Relaxed structures: Au4Al with Pd on 8 of 16 Au sites and Zn on 1 of 4 Al sites

The cell and atoms relaxed within their starting symmetry. The learned potential PET-MAD chose the sites of any additives.

The crystal (Al3Au8Pd8Zn), relaxed in r2SCAN:
20
Lattice="6.752 0.0127 -0.0066 0.0128 6.8436 0.0011 -0.0066 0.0011 6.8191" pbc="T T T"
Pd 5.897 4.801 0.271
Pd 0.408 0.504 0.421
Au 1.344 3.168 0.914
Au 3.055 0.899 1.39
Al 5.525 2.216 1.376
Au 3.7 4.314 2.018
Al 1.248 5.631 2.043
Au 5.415 6.592 2.486
Pd 6.331 3.955 3.002
Pd 0.842 1.374 3.097
Pd 4.263 2.066 3.685
Pd 2.948 6.322 3.803
Au 2.048 3.68 4.33
Al 4.622 4.645 4.77
Au 0.327 5.971 4.799
Au 6.439 2.546 5.418
Zn 2.127 1.236 5.46
Au 4.697 0.258 5.888
Pd 3.841 2.926 6.425
Pd 2.504 5.47 6.542
